Relaxed surfaces of TaWSi4 (P4/mmm)

Miller indices refer to the conventional cell with roughly a = 3.2 Å, c = 8.1 Å. A slab's termination, or an adsorbate's site, needn't be the most stable one. Unless it was free, the lattice is the bulk crystal's, which may come from another functional.

A (101) slab (20 Si, 5 Ta and 5 W atoms), relaxed in r2SCAN:
30
Lattice="3.2356 0 0 0 8.6109 0 0 0 28.9131" pbc="T T F"
Si 1.618 0.665 7.602
Si 0 4.773 7.59
Ta 0 7.357 8.443
W 1.618 3.037 8.566
Si 0 1.26 9.431
Si 1.618 5.532 9.382
Si 0 3.691 10.446
Si 1.618 8.063 10.446
Ta 0 6.186 11.446
W 1.618 1.87 11.473
Si 1.618 4.312 12.439
Si 0 0.053 12.465
Si 0 2.474 13.446
Si 1.618 6.835 13.462
W 1.618 0.658 14.457
Ta 0 4.964 14.457
Si 1.618 3.093 15.451
Si 0 7.454 15.467
Si 0 1.263 16.448
Si 1.618 5.615 16.474
W 1.618 8.058 17.44
Ta 0 3.742 17.467
Si 1.618 1.865 18.467
Si 0 6.236 18.467
Si 0 0.056 19.482
Si 1.618 4.395 19.531
W 1.618 6.891 20.347
Ta 0 2.57 20.47
Si 1.618 0.651 21.311
Si 0 5.154 21.323

A (110) slab (20 Si, 5 Ta and 5 W atoms), relaxed in r2SCAN:
30
Lattice="4.5758 0 0 0 7.9799 0 0 0 24.0515" pbc="T T F"
Ta 0 0 7.43
Si 2.288 1.381 7.398
Si 2.288 6.599 7.398
Si 0 2.748 7.48
Si 0 5.232 7.48
W 2.288 3.99 7.631
Ta 2.288 0 9.705
Si 0 1.344 9.688
Si 2.288 2.681 9.747
Si 2.288 5.299 9.747
Si 0 6.636 9.688
W 0 3.99 9.796
Ta 0 0 12.026
Si 2.288 1.346 12.026
Si 0 2.665 12.026
W 2.288 3.99 12.026
Si 0 5.314 12.026
Si 2.288 6.634 12.026
Ta 2.288 0 14.347
Si 2.288 2.681 14.304
W 0 3.99 14.256
Si 2.288 5.299 14.304
Si 0 1.344 14.364
Si 0 6.636 14.364
W 2.288 3.99 16.42
Ta 0 0 16.622
Si 0 2.748 16.571
Si 0 5.232 16.571
Si 2.288 1.381 16.654
Si 2.288 6.599 16.654

A (001) slab (8 Si, 2 Ta and 2 W atoms), relaxed in r2SCAN with the first 4 atoms held:
12
Lattice="3.2356 0 0 0 3.2356 0 0 0 29.5344" pbc="T T F"
Ta 0 0 12.743
Si 1.618 1.618 14.105
Si 0 0 15.43
W 1.618 1.618 16.733
Si 0 0 7.566
W 1.618 1.618 8.786
Si 0 0 10.073
Si 1.618 1.618 11.369
Si 0 0 18.032
Si 1.618 1.618 19.34
Ta 0 0 20.707
Si 1.618 1.618 21.886

A (102) slab (20 Si, 5 Ta and 5 W atoms), relaxed in r2SCAN with the first 11 atoms held:
30
Lattice="3.2356 0 0 0 10.274 0 0 0 27.0437" pbc="T T F"
W 1.618 0.042 11.619
Si 0 8.285 12.054
Si 1.618 6.237 12.476
Ta 0 4.16 12.875
Si 1.618 2.084 13.274
Si 0 0.035 13.696
W 1.618 8.278 14.132
Si 0 6.247 14.568
Si 1.618 4.199 14.989
Ta 0 2.122 15.388
Si 1.618 0.046 15.787
Si 1.618 0.071 7.539
Ta 0 8.293 7.877
Si 1.618 6.282 8.242
Si 0 3.992 8.754
W 1.618 2.048 9.168
Si 0 0.075 9.48
Si 1.618 8.304 9.948
Ta 0 6.192 10.304
Si 1.618 4.123 10.756
Si 0 2.079 11.171
Si 0 8.28 16.224
W 1.618 6.271 16.649
Si 0 4.199 17.065
Si 1.618 2.148 17.559
Ta 0 0.102 17.931
Si 1.618 8.305 18.215
Si 0 6.217 18.715
W 1.618 4.214 19.025
Si 0 2.31 19.508

A (103) slab (20 Si, 5 Ta and 5 W atoms), relaxed in r2SCAN:
30
Lattice="3.2356 0 0 0 12.5658 0 0 0 23.1677" pbc="T T F"
Si 1.618 3.118 7.445
Si 0 0.715 7.491
Ta 0 5.17 7.501
Si 0 9.317 7.528
Si 1.618 7.224 7.573
W 1.618 11.336 7.619
Ta 0 2.573 9.429
Si 1.618 0.439 9.493
Si 1.618 4.716 9.519
Si 0 6.796 9.542
Si 0 10.937 9.547
W 1.618 8.839 9.566
Si 1.618 2.188 11.539
Ta 0 0.069 11.584
Si 0 4.268 11.571
W 1.618 6.352 11.584
Si 0 8.436 11.597
Si 1.618 10.516 11.629
Si 0 1.767 13.621
W 1.618 3.865 13.602
Si 0 5.908 13.626
Si 1.618 7.988 13.649
Ta 0 10.13 13.738
Si 1.618 12.265 13.675
W 1.618 1.367 15.549
Si 0 3.386 15.64
Si 1.618 5.48 15.595
Ta 0 7.533 15.666
Si 1.618 9.586 15.723
Si 0 11.989 15.677

A (111) slab (40 Si, 10 Ta and 10 W atoms), relaxed in r2SCAN:
60
Lattice="4.5758 0 0 0 16.6028 0 0 0 25.8964" pbc="T T F"
Ta 0 0.108 7.657
Si 2.288 1.375 7.723
Si 0 9.583 8.027
Si 0 2.632 8.317
Si 2.288 10.935 8.286
W 2.288 3.788 8.713
W 0 12.039 8.722
Si 2.288 13.28 8.928
Si 0 5.052 8.959
Si 0 14.589 9.109
Si 2.288 6.331 9.208
Ta 2.288 16.024 9.526
Ta 0 7.647 9.668
Si 2.288 8.941 9.781
Si 0 0.746 10.057
Si 2.288 1.961 10.39
Si 0 10.208 10.443
W 0 3.206 10.825
W 2.288 11.487 10.814
Si 2.288 4.476 11.131
Si 0 12.746 11.125
Si 2.288 14.033 11.435
Si 0 5.752 11.495
Ta 2.288 7.032 11.844
Ta 0 15.332 11.765
Si 2.288 0.025 12.185
Si 0 8.325 12.202
Si 0 1.299 12.58
Si 2.288 9.593 12.568
W 2.288 2.574 12.948
W 0 10.876 12.948
Si 0 3.85 13.317
Si 2.288 12.159 13.328
Si 2.288 5.123 13.711
Si 0 13.426 13.695
Ta 0 6.419 14.131
Ta 2.288 14.72 14.052
Si 0 15.999 14.401
Si 2.288 7.719 14.461
Si 2.288 0.672 14.766
Si 0 9.005 14.771
W 0 1.942 15.071
W 2.288 10.264 15.083
Si 2.288 3.187 15.506
Si 0 11.544 15.453
Si 0 4.402 15.839
Si 2.288 12.811 16.115
Ta 0 14.104 16.228
Ta 2.288 5.728 16.37
Si 2.288 15.42 16.689
Si 0 7.162 16.788
Si 0 0.097 16.937
Si 2.288 8.472 16.968
W 2.288 1.36 17.183
W 0 9.713 17.174
Si 0 2.517 17.58
Si 2.288 10.817 17.611
Si 0 12.168 17.869
Si 2.288 3.774 18.173
Ta 0 5.041 18.239

A (211) slab (32 Si, 8 Ta and 8 W atoms), relaxed in r2SCAN:
48
Lattice="7.2349 0 0 -2.894 8.11 0 0 0 25.8252" pbc="T T F"
Si -0.559 6.744 7.495
Si 4.511 2.856 7.557
Ta 4.284 0.298 8.011
W -0.757 4.355 8.122
Si 6.525 1.689 8.378
Si 1.464 5.704 8.478
Si 3.609 7.215 8.792
Si 1.417 3.237 8.893
Ta 1.487 0.509 9.304
W 3.648 4.567 9.392
Si 3.587 2.009 9.766
Si -1.481 6.015 9.786
Si 5.804 3.394 10.333
Si 0.729 7.399 10.315
Ta 5.792 0.765 10.77
W 0.72 4.834 10.822
Si 0.747 2.229 11.222
Si 2.913 6.255 11.244
Si 2.903 3.676 11.706
Si -2.153 7.683 11.694
Ta 2.895 1.035 12.212
W 5.061 5.087 12.206
Si 5.059 2.503 12.676
Si -0.005 6.511 12.678
Si 0.005 3.922 13.147
Si 2.176 7.931 13.149
Ta -0.001 1.288 13.613
W 2.174 5.346 13.62
Si 2.153 2.75 14.131
Si 4.332 6.758 14.12
Si 2.147 0.095 14.604
Si 4.322 4.179 14.581
W -0.72 5.599 15.004
Ta 4.337 1.558 15.055
Si -0.729 3.035 15.51
Si 1.431 7.039 15.492
Si 1.481 4.419 16.04
Si 6.542 0.314 16.059
W 3.587 5.866 16.433
Ta 1.407 1.815 16.521
Si -1.417 7.196 16.932
Si 3.626 3.218 17.033
Si -1.464 4.73 17.347
Si 3.604 0.635 17.447
W 0.757 6.079 17.703
Ta 5.844 2.026 17.814
Si 0.559 3.69 18.33
Si 2.723 7.578 18.268
